Relaxed structures from a DFT study of these cases:
- an O vacancy with added H near the interface of amorphous HfO2 on amorphous In3GaZn2O8
- an O vacancy near the interface of amorphous HfO2 on amorphous In3GaZn2O8

They can include metastable forms and reference structures, such as a clean host or a free molecule. Learned potentials proposed many of the starting structures, and made any amorphous part.

A periodic cell (Ga10HHf40In30O159Zn20, charge +1), relaxed in r2SCAN:
260
Lattice="11 0 0 0 11 0 0 0 26.6804" pbc="T T T"
O 4.318 5.755 0.333
In 1.709 9.259 0.256
O 5.06 0.01 0.503
O 3.456 8.267 0.728
Ga 0.824 4.088 0.751
O 10.494 5.399 0.909
In 9.617 1.835 0.96
Zn 5.059 1.873 1.078
O 0.385 7.796 1.127
O 6.994 5.3 1.423
Zn 6.885 7.386 1.419
O 7.4 9.663 1.476
O 8.834 7.34 1.569
In 9.587 9.39 1.792
O 0.562 2.614 1.911
O 0.671 10.236 1.88
In 1.874 0.97 1.957
O 1.927 5.054 1.989
In 4.854 9.507 1.952
In 3.646 6.509 2.13
Zn 7.205 0.42 2.287
In 8.868 5.267 2.343
O 3.559 2.173 2.405
Zn 5.905 4.111 2.432
Ga 0.717 6.458 2.402
O 9.215 0.408 2.48
O 6.418 2.272 2.505
O 9.132 3.204 2.776
O 5.381 7.61 2.76
O 3.113 10.425 2.9
Zn 3.016 3.8 3.306
O 2.092 7.353 3.29
O 4.598 5.012 3.462
O 5.767 10.71 3.533
O 10.495 5.916 3.668
In 1.506 9.269 3.652
Zn 4.226 0.863 3.812
O 10.239 9.085 3.883
Zn 7.729 2.447 3.969
In 10.977 3.399 3.997
O 0.664 1.289 4.261
O 7.886 5.608 4.255
In 9.932 0.126 4.511
In 5.787 6.553 4.66
In 9.243 7.368 4.694
O 1.842 3.953 4.798
O 7.987 0.682 4.937
O 7.288 8.085 4.879
In 6.63 9.931 5.306
O 3.484 1.396 5.461
O 3.836 6.899 5.593
O 7.037 3.097 5.689
O 9.777 3.636 5.672
O 1.845 9.375 5.693
Ga 8.09 4.65 5.883
In 1.517 1.161 6.211
In 2.611 5.268 6.224
O 4.723 9.743 6.269
O 6.333 5.516 6.398
Ga 3.351 8.48 6.39
O 10.634 0.035 6.522
O 9.936 7.918 6.574
Ga 4.256 0.449 6.843
In 7.615 1.416 6.931
Zn 5.504 3.601 6.889
Zn 0.349 9.174 6.942
O 7.394 10.351 7.221
O 5.563 1.566 7.456
O 3.837 4.25 7.511
O 8.842 5.324 7.475
O 1.02 5.504 7.498
In 10.568 3.958 7.695
O 2.742 0.326 7.866
O 0.823 2.226 7.934
Ga 9.212 7.045 7.981
O 9.017 2.294 8.126
O 2.825 8.09 8.095
Zn 6.429 6.05 8.212
In 10.274 0.562 8.568
O 7.593 7.552 8.792
O 0.508 9.727 8.84
O 6.357 4.071 8.853
Zn 1.598 6.704 8.956
In 7.016 9.7 9.139
Zn 2.166 1.9 9.312
Zn 5.416 1.252 9.444
O 10.518 7.03 9.354
In 2.648 9.77 9.397
In 4.34 4.454 9.569
O 9.05 9.991 9.657
O 4.895 10.291 9.709
In 7.99 3.234 9.829
O 10.017 4.201 9.82
O 7.262 1.053 9.863
O 4.002 2.42 9.876
O 5.298 6.471 9.858
Ga 10.432 8.81 10.146
O 2.71 5.605 10.247
O 10.384 1.14 10.537
O 1.891 8.061 10.624
O 2.38 0.383 10.719
Ga 9.797 5.856 10.803
In 7.039 7.062 10.999
O 1.656 2.925 11.174
O 8.001 5.219 11.211
In 3.822 7.252 11.154
O 9.144 7.617 11.329
O 6.677 9.124 11.267
In 8.536 0.391 11.473
In 10.609 2.978 11.582
Ga 5.162 10.155 11.65
Zn 0.781 0.34 11.752
O 8.507 2.62 11.846
O 0.023 9.531 11.85
In 3.513 1.92 11.901
O 4.074 4.062 12.094
In 2.052 4.774 12.085
O 10.905 5.215 12.173
O 3.726 9.115 12.202
O 5.421 0.959 12.279
O 5.531 6.742 12.621
In 1.519 8.346 12.745
Zn 8.047 4.178 12.92
In 9.259 8.886 12.988
O 10.925 1.45 13.131
Ga 5.038 5.066 13.249
O 2.619 6.546 13.233
O 2.667 1.002 13.594
O 6.363 3.89 13.773
O 10.788 7.517 13.785
O 5.439 10.071 13.882
O 1.261 3.931 13.969
Zn 5.946 8.163 13.957
Hf 6.195 0.823 14.245
O 7.844 8.147 14.292
Zn 3.441 10.306 14.266
O 9.204 4.65 14.384
Hf 0.013 5.622 14.358
Zn 9.909 0.719 14.663
Hf 1.259 2.041 14.681
O 2.244 8.756 14.728
O 4.379 5.298 15.004
O 8.134 0.149 15.122
O 4.923 2.017 15.139
H 8.084 10.17 15.075
Hf 3.158 6.998 15.355
O 0.545 10.959 15.403
O 10.396 2.413 15.602
Zn 8.339 6.817 15.551
O 4.915 8.03 15.63
Hf 5.778 3.936 15.777
O 1.502 5.928 15.848
O 7.472 2.588 16.104
O 10.001 5.977 16.239
O 2.438 2.382 16.294
O 7.032 5.408 16.306
O 3.186 10.707 16.267
O 5.971 10.989 16.274
Hf 9.213 3.866 16.367
Hf 1.423 9.739 16.669
Hf 4.296 1.218 16.964
O 7.591 7.955 17.063
Hf 5.767 9 17.191
Hf 7.718 0.897 17.343
O 2.526 7.848 17.308
O 4.751 3.404 17.389
O 10.794 8.316 17.364
O 0.066 4.096 17.558
O 9.419 10.692 17.593
Hf 0.627 6.445 17.656
Hf 1.932 3.331 17.946
O 9.148 2.072 18.244
O 8.548 4.602 18.161
Hf 7.064 6.055 18.313
Hf 9.026 8.815 18.322
O 5.984 1.327 18.425
O 5.283 7.456 18.393
O 4.467 9.986 18.512
O 7.199 10.035 18.536
O 1.282 10.7 18.461
O 3.336 1.947 18.728
O 2.139 5.196 18.711
O 0.83 2.142 19.123
Hf 10.446 0.564 19.213
O 5.939 4.912 19.348
Hf 9.979 3.679 19.421
Hf 3.569 8.179 19.372
Hf 5.237 3.075 19.493
O 10.636 5.879 19.473
O 8.324 7.189 19.468
O 1.448 7.737 19.729
O 9.98 9.518 19.968
Hf 2.473 0.695 20.116
Hf 5.882 10.732 20.07
O 6.801 2.536 20.565
Hf 1.484 5.793 20.639
O 3.587 6.606 20.639
O 9.785 1.943 20.684
O 8.664 4.525 20.703
O 2.689 9.724 20.73
O 4.494 1.061 20.756
O 5.053 9.062 20.905
O 0.6 0.197 20.993
O 0.433 4.008 21.022
O 4.226 3.73 21.146
Hf 9.264 6.356 21.136
Hf 0.674 9.088 21.193
O 7.322 10.695 21.4
O 2.258 1.944 21.728
O 0.069 6.994 21.865
Hf 0.264 2.157 22.085
Hf 7.486 3.545 22.06
O 8.014 7.627 22.088
Hf 4.358 5.528 22.22
O 6.371 5.241 22.396
O 2.224 5.655 22.527
Hf 3.877 9.152 22.598
Hf 4.127 2.178 22.661
Hf 8.186 9.542 22.672
O 1.932 8.58 22.814
O 10.201 9.412 22.786
O 4.169 0.049 23.118
O 8.818 5.348 23.067
O 6.171 2.391 23.275
O 8.914 2.61 23.28
O 4.765 7.389 23.273
O 4.012 4.083 23.629
O 0.577 0.688 23.715
O 0.429 3.271 23.809
Hf 7.234 6.607 23.811
Hf 1.331 6.883 23.834
O 7.245 8.662 24.263
O 8.602 10.925 24.253
O 3.2 1.857 24.559
Hf 9.719 4.215 24.552
Hf 7.516 1.708 24.682
Hf 10.492 10.26 24.692
O 6.12 0.2 24.914
O 10.909 5.922 24.896
O 3.714 9.213 24.861
O 5.738 5.816 25.007
O 2.78 6.316 25.051
O 0.567 8.512 25.237
Hf 4.111 0.134 25.259
Hf 1.157 1.908 25.261
O 8.023 3.526 25.472
O 8.392 6.276 25.481
Hf 3.844 4.325 25.605
Hf 4.461 7.395 25.605
Hf 7.261 9.905 26.083
O 10.829 0.577 26.193
O 10.581 3.131 26.196
O 9.268 9.158 26.213
O 2.151 3.517 26.283
Zn 6.744 4.694 26.3
O 5.278 3.161 26.361
Hf 10.011 7.124 26.357
O 2.369 0.324 26.499
O 7.918 0.975 26.638
O 6.023 8.301 26.561

A periodic cell (Ga10HHf40In30O159Zn20, charge +1), relaxed in r2SCAN:
260
Lattice="11 0 0 0 11 0 0 0 26.6804" pbc="T T T"
O 4.329 5.756 0.331
In 1.711 9.256 0.252
O 5.058 0.016 0.505
Ga 0.827 4.085 0.75
O 3.458 8.268 0.727
In 9.624 1.833 0.949
O 10.5 5.402 0.916
Zn 5.049 1.88 1.06
O 0.386 7.798 1.131
O 6.995 5.301 1.421
Zn 6.888 7.386 1.413
O 7.399 9.659 1.473
O 8.835 7.341 1.586
In 9.586 9.394 1.783
In 1.878 0.971 1.93
O 0.561 2.613 1.916
In 4.859 9.505 1.946
O 0.668 10.241 1.878
O 1.929 5.056 1.988
In 3.643 6.513 2.12
Zn 7.193 0.426 2.249
In 8.867 5.264 2.337
O 3.553 2.182 2.393
Zn 5.886 4.116 2.409
Ga 0.714 6.454 2.404
O 9.204 0.414 2.477
O 6.402 2.274 2.497
O 9.13 3.205 2.786
O 5.381 7.609 2.764
O 3.111 10.426 2.889
Zn 3.002 3.804 3.303
O 2.089 7.352 3.293
O 4.591 5.012 3.462
O 5.769 10.713 3.534
In 1.506 9.271 3.644
O 10.497 5.9 3.675
Zn 4.227 0.871 3.781
Zn 7.714 2.439 3.946
O 10.233 9.086 3.878
In 10.961 3.399 4.008
O 0.639 1.297 4.276
O 7.89 5.612 4.258
In 9.924 0.123 4.499
In 5.774 6.554 4.659
In 9.232 7.37 4.672
O 1.828 3.95 4.8
O 7.976 0.669 4.936
O 7.277 8.083 4.909
In 6.623 9.931 5.317
O 3.435 1.385 5.421
O 3.821 6.887 5.61
O 7.022 3.104 5.664
O 9.757 3.587 5.706
O 1.82 9.372 5.696
Ga 8.084 4.648 5.877
In 1.482 1.161 6.219
In 2.595 5.258 6.23
O 4.703 9.72 6.247
O 6.329 5.518 6.399
Ga 3.321 8.467 6.393
O 10.595 0.041 6.532
O 9.924 7.902 6.558
Ga 4.212 0.426 6.773
In 7.615 1.434 6.886
Zn 5.495 3.622 6.87
Zn 0.315 9.178 6.939
O 7.343 10.379 7.274
O 5.539 1.554 7.372
O 3.824 4.233 7.51
O 8.832 5.296 7.481
O 1.004 5.494 7.505
In 10.552 3.954 7.716
O 2.734 0.319 7.859
O 0.782 2.215 7.95
Ga 9.216 7.019 7.964
O 2.798 8.095 8.104
O 8.908 2.23 8.24
Zn 6.413 6.053 8.22
In 10.256 0.566 8.59
O 6.349 4.075 8.842
O 7.609 7.522 8.788
O 0.434 9.72 8.85
Zn 1.561 6.697 8.967
In 6.979 9.561 9.138
Zn 5.253 1.148 9.252
Zn 2.122 1.923 9.346
O 10.495 7.036 9.342
In 2.591 9.755 9.413
In 4.343 4.443 9.569
O 8.962 10.081 9.718
O 4.916 10.259 9.693
O 10.02 4.212 9.83
O 3.991 2.41 9.868
In 7.985 3.342 9.889
O 5.313 6.472 9.859
O 7.019 1.285 10.21
O 2.708 5.583 10.238
Ga 10.358 8.823 10.178
O 10.434 1.154 10.556
O 1.816 8.02 10.608
O 2.378 0.386 10.697
Ga 9.809 5.884 10.812
H 6.501 1.365 11.061
In 7.018 7.032 11.119
In 3.788 7.248 11.108
O 1.661 2.917 11.181
O 8.015 5.216 11.243
O 9.148 7.648 11.317
O 6.656 9.085 11.254
In 8.719 0.374 11.602
In 10.628 2.994 11.633
Ga 5.156 10.106 11.687
Zn 0.835 0.338 11.813
In 3.543 1.907 11.905
O 8.543 2.627 11.883
O 10.988 9.556 11.864
O 4.083 4.031 12.097
In 2.062 4.764 12.095
O 3.642 9.126 12.088
O 10.911 5.23 12.171
O 5.466 0.933 12.265
O 5.394 6.734 12.591
In 1.48 8.337 12.74
Zn 8.069 4.17 12.983
In 9.208 8.846 13.078
O 10.879 1.413 13.154
Ga 5.005 5.057 13.274
O 2.53 6.524 13.26
O 2.662 0.971 13.562
O 6.382 3.985 13.822
O 10.768 7.53 13.812
O 5.404 9.964 13.799
O 1.242 3.9 13.948
O 7.775 7.666 13.978
Zn 5.923 8.079 14
Hf 6.246 0.676 14.317
Zn 3.426 10.29 14.275
O 9.255 4.612 14.414
Hf 0.038 5.627 14.372
Hf 1.237 2.013 14.689
O 2.244 8.746 14.713
Zn 9.867 0.686 14.76
O 4.338 5.298 15.008
O 8.067 0.46 15.156
O 5.028 2.003 15.167
Hf 3.15 6.992 15.366
O 0.548 10.941 15.39
Zn 8.311 6.745 15.541
O 10.454 2.413 15.651
O 4.91 8.017 15.659
Hf 5.782 3.949 15.827
O 1.513 5.901 15.867
O 10.02 5.987 16.241
O 2.446 2.357 16.273
O 7.473 2.784 16.295
O 3.181 10.697 16.255
O 5.929 10.912 16.259
Hf 9.273 3.867 16.408
O 6.944 5.49 16.362
Hf 1.421 9.73 16.675
Hf 4.292 1.209 16.945
O 7.638 7.995 16.999
Hf 5.805 8.988 17.196
Hf 7.763 0.92 17.252
O 2.535 7.843 17.308
O 4.635 3.458 17.395
O 10.821 8.321 17.36
O 0.123 4.125 17.584
O 9.461 10.719 17.566
Hf 0.641 6.443 17.668
Hf 2.005 3.347 17.931
O 9.206 2.096 18.218
O 8.607 4.664 18.177
Hf 7.082 6.064 18.336
Hf 9.046 8.844 18.293
O 5.977 1.34 18.357
O 5.324 7.459 18.425
O 4.486 9.982 18.513
O 7.231 10.061 18.514
O 1.304 10.705 18.457
O 3.352 1.921 18.719
O 2.17 5.212 18.729
O 0.875 2.163 19.12
Hf 10.472 0.592 19.191
O 5.981 4.879 19.346
Hf 10.018 3.697 19.423
Hf 3.596 8.191 19.374
Hf 5.243 3.058 19.47
O 10.663 5.894 19.492
O 8.355 7.232 19.46
O 1.47 7.748 19.736
O 10.008 9.542 19.946
Hf 5.912 10.757 20.042
Hf 2.488 0.698 20.113
O 6.816 2.497 20.542
Hf 1.507 5.805 20.642
O 4.513 1.07 20.747
O 9.805 1.959 20.676
O 8.687 4.536 20.709
O 3.614 6.624 20.654
O 2.705 9.73 20.732
O 5.077 9.087 20.902
O 0.617 0.211 20.989
O 0.457 4.017 21.032
O 4.254 3.73 21.139
Hf 9.28 6.373 21.129
Hf 0.684 9.102 21.182
O 7.336 10.701 21.393
O 2.278 1.951 21.728
O 0.081 7.005 21.874
Hf 7.494 3.528 22.025
Hf 0.284 2.165 22.073
O 8.016 7.633 22.084
Hf 4.379 5.527 22.217
O 6.391 5.233 22.389
O 2.243 5.662 22.532
Hf 3.894 9.156 22.585
Hf 4.14 2.18 22.653
Hf 8.19 9.547 22.666
O 1.945 8.588 22.813
O 10.205 9.423 22.778
O 4.177 0.053 23.115
O 8.838 5.369 23.073
O 6.183 2.39 23.267
O 8.912 2.617 23.273
O 4.785 7.392 23.273
O 4.023 4.082 23.626
O 0.588 0.688 23.712
O 0.434 3.271 23.808
Hf 7.247 6.606 23.802
Hf 1.339 6.891 23.825
O 7.256 8.663 24.265
O 8.606 10.928 24.256
Hf 9.724 4.219 24.541
O 3.208 1.86 24.559
Hf 7.521 1.715 24.676
Hf 10.5 10.264 24.682
O 6.125 0.203 24.915
O 10.919 5.925 24.9
O 3.725 9.214 24.858
O 5.747 5.815 25
O 2.787 6.319 25.052
O 0.57 8.515 25.236
Hf 4.116 0.134 25.251
Hf 1.164 1.914 25.252
O 8.039 3.523 25.48
O 8.394 6.278 25.49
Hf 3.848 4.329 25.599
Hf 4.47 7.396 25.592
Hf 7.268 9.902 26.072
O 10.834 0.583 26.189
O 10.591 3.137 26.196
O 9.275 9.158 26.216
O 2.162 3.514 26.289
Zn 6.758 4.701 26.29
O 5.289 3.171 26.356
Hf 10.018 7.122 26.354
O 2.372 0.319 26.495
O 7.918 0.974 26.644
O 6.024 8.304 26.562

A periodic cell (Ga10HHf40In30O159Zn20, charge +1), relaxed in r2SCAN:
260
Lattice="11 0 0 0 11 0 0 0 26.6804" pbc="T T T"
O 4.33 5.766 0.328
In 1.713 9.266 0.251
O 5.066 0.019 0.498
Ga 0.826 4.092 0.746
O 3.459 8.276 0.723
O 10.501 5.408 0.91
In 9.622 1.84 0.95
Zn 5.058 1.879 1.072
O 0.39 7.803 1.124
O 7 5.307 1.416
Zn 6.89 7.392 1.413
O 7.407 9.67 1.472
O 8.838 7.346 1.572
In 9.592 9.396 1.787
In 1.88 0.975 1.946
O 0.567 2.619 1.909
In 4.858 9.512 1.943
O 0.675 10.242 1.879
O 1.932 5.059 1.985
In 3.648 6.518 2.119
Zn 7.206 0.428 2.271
In 8.872 5.268 2.337
O 3.562 2.178 2.404
Zn 5.904 4.114 2.411
Ga 0.719 6.461 2.397
O 9.219 0.416 2.475
O 6.418 2.275 2.5
O 9.135 3.206 2.776
O 5.384 7.615 2.758
O 3.116 10.431 2.896
Zn 3.015 3.808 3.299
O 2.095 7.355 3.286
O 4.601 5.014 3.449
O 5.769 10.713 3.528
In 1.511 9.271 3.647
O 10.5 5.914 3.666
Zn 4.228 0.867 3.808
O 10.241 9.087 3.882
Zn 7.73 2.44 3.959
In 10.978 3.401 3.996
O 0.666 1.294 4.266
O 7.892 5.603 4.251
In 9.936 0.128 4.503
In 5.784 6.545 4.647
In 9.242 7.366 4.684
O 1.844 3.951 4.797
O 7.989 0.675 4.931
O 7.285 8.074 4.889
In 6.628 9.925 5.295
O 3.488 1.39 5.463
O 3.835 6.884 5.601
O 7.038 3.082 5.685
O 9.778 3.625 5.677
O 1.847 9.362 5.691
Ga 8.092 4.637 5.872
In 1.518 1.164 6.212
In 2.605 5.258 6.231
O 4.725 9.729 6.272
O 6.325 5.49 6.377
Ga 3.35 8.467 6.393
O 10.635 0.03 6.519
O 9.938 7.896 6.571
Ga 4.252 0.434 6.844
In 7.619 1.404 6.922
Zn 5.499 3.578 6.874
Zn 0.343 9.165 6.928
O 7.406 10.337 7.212
O 5.566 1.546 7.458
O 3.836 4.226 7.505
O 8.829 5.305 7.476
O 1.011 5.483 7.511
In 10.552 3.942 7.709
O 2.734 0.314 7.863
O 0.817 2.217 7.944
Ga 9.21 7.025 7.974
O 9.011 2.273 8.136
O 2.821 8.072 8.099
Zn 6.411 6.038 8.176
In 10.283 0.548 8.566
O 7.585 7.54 8.773
O 0.489 9.706 8.832
O 6.36 4.059 8.858
Zn 1.575 6.684 8.962
In 7.003 9.691 9.12
Zn 2.155 1.889 9.328
Zn 5.401 1.218 9.444
O 10.485 7.009 9.369
In 2.628 9.755 9.394
In 4.34 4.425 9.559
O 9.039 9.979 9.68
O 4.885 10.264 9.698
In 7.978 3.213 9.836
O 9.977 4.19 9.845
O 5.28 6.461 9.797
O 7.252 1.028 9.865
O 4 2.397 9.88
O 2.706 5.565 10.247
Ga 10.428 8.789 10.159
O 10.384 1.128 10.539
O 1.847 8.018 10.601
O 2.375 0.364 10.714
Ga 9.774 5.855 10.838
In 7.019 7.051 10.931
In 3.795 7.235 11.086
O 1.645 2.894 11.181
O 6.674 9.104 11.24
O 7.984 5.226 11.291
In 8.55 0.367 11.431
O 9.127 7.625 11.369
In 10.6 2.963 11.605
Ga 5.154 10.114 11.653
Zn 0.794 0.338 11.777
O 0.038 9.529 11.834
In 3.535 1.882 11.909
O 8.485 2.571 11.852
O 4.072 4.013 12.102
In 2.05 4.737 12.095
O 10.898 5.205 12.182
O 3.693 9.076 12.153
O 5.436 0.901 12.284
O 5.441 6.701 12.545
In 1.495 8.321 12.74
Zn 8.057 4.094 12.972
In 9.258 8.96 13.025
O 10.887 1.422 13.141
Ga 5.01 5.035 13.259
O 2.502 6.505 13.272
H 7.899 6.773 13.405
O 2.672 0.964 13.587
O 10.727 7.543 13.808
O 5.455 9.941 13.833
O 6.385 3.987 13.852
Zn 5.8 8.047 13.929
O 1.242 3.904 13.967
O 7.763 7.522 14.005
Hf 6.21 0.702 14.297
Zn 3.439 10.27 14.259
O 9.222 4.643 14.411
Hf 0.035 5.631 14.363
Zn 9.854 0.681 14.714
Hf 1.236 2.008 14.681
O 2.238 8.737 14.715
O 4.33 5.302 14.986
O 8.043 0.523 15.116
O 5.008 2.02 15.191
Hf 3.136 6.982 15.372
O 0.53 10.936 15.382
O 10.441 2.407 15.632
Zn 8.331 6.719 15.712
O 4.912 8 15.652
Hf 5.756 3.964 15.849
O 1.505 5.901 15.874
O 10.039 5.976 16.247
O 3.185 10.679 16.245
O 2.43 2.341 16.285
O 7.459 2.821 16.313
O 5.93 10.931 16.265
Hf 9.286 3.853 16.41
O 6.865 5.541 16.409
Hf 1.411 9.736 16.668
O 7.645 8.072 16.948
Hf 4.272 1.201 16.951
Hf 7.745 0.941 17.233
Hf 5.788 9.01 17.182
O 2.529 7.844 17.311
O 4.596 3.492 17.417
O 10.81 8.33 17.358
O 0.125 4.125 17.588
O 9.441 10.742 17.56
Hf 0.652 6.459 17.682
Hf 2.011 3.357 17.933
O 9.209 2.122 18.197
O 8.595 4.686 18.16
Hf 9.038 8.869 18.297
O 5.968 1.357 18.351
Hf 7.043 6.062 18.385
O 5.331 7.481 18.43
O 1.293 10.719 18.445
O 4.475 10 18.506
O 7.215 10.072 18.517
O 3.346 1.921 18.722
O 2.165 5.224 18.736
O 0.879 2.175 19.128
Hf 10.466 0.613 19.18
Hf 10.008 3.718 19.418
O 5.961 4.881 19.398
Hf 3.591 8.206 19.381
Hf 5.223 3.05 19.484
O 10.654 5.908 19.489
O 8.342 7.252 19.451
O 1.463 7.757 19.731
O 10.003 9.562 19.941
Hf 5.907 10.768 20.042
Hf 2.475 0.711 20.119
O 6.809 2.496 20.541
Hf 1.5 5.816 20.649
O 4.506 1.086 20.747
O 9.793 1.977 20.664
O 8.662 4.558 20.691
O 3.61 6.638 20.655
O 2.695 9.742 20.728
O 5.065 9.1 20.896
O 0.603 0.225 20.986
O 0.439 4.034 21.035
O 4.234 3.735 21.146
Hf 9.275 6.387 21.128
Hf 0.676 9.115 21.183
O 7.325 10.707 21.397
O 2.266 1.96 21.735
O 0.077 7.017 21.87
Hf 7.491 3.534 22.02
Hf 0.269 2.176 22.074
O 8.008 7.642 22.078
Hf 4.376 5.535 22.22
O 6.387 5.237 22.393
O 2.24 5.671 22.533
Hf 3.888 9.165 22.589
Hf 4.133 2.19 22.66
Hf 8.184 9.555 22.668
O 1.94 8.599 22.809
O 10.2 9.429 22.774
O 4.172 0.062 23.113
O 8.842 5.378 23.061
O 6.18 2.399 23.261
O 8.916 2.626 23.26
O 4.783 7.401 23.269
O 4.022 4.093 23.63
O 0.58 0.699 23.709
O 0.433 3.281 23.807
Hf 7.247 6.612 23.801
Hf 1.339 6.902 23.83
O 8.606 10.937 24.25
O 7.255 8.668 24.265
Hf 9.723 4.231 24.538
O 3.205 1.867 24.56
Hf 7.521 1.721 24.669
Hf 10.498 10.271 24.682
O 6.125 0.211 24.908
O 10.92 5.934 24.897
O 3.725 9.222 24.854
O 5.748 5.826 25
O 2.787 6.331 25.052
O 0.571 8.525 25.232
Hf 4.116 0.142 25.253
Hf 1.161 1.92 25.252
O 8.032 3.533 25.463
O 8.399 6.278 25.48
Hf 3.847 4.336 25.604
Hf 4.473 7.405 25.594
Hf 7.267 9.915 26.077
O 10.835 0.587 26.187
O 10.585 3.143 26.192
O 9.274 9.165 26.21
O 2.157 3.524 26.282
Zn 6.755 4.704 26.289
O 5.283 3.176 26.365
Hf 10.016 7.131 26.352
O 2.375 0.328 26.497
O 7.922 0.985 26.633
O 6.026 8.314 26.563
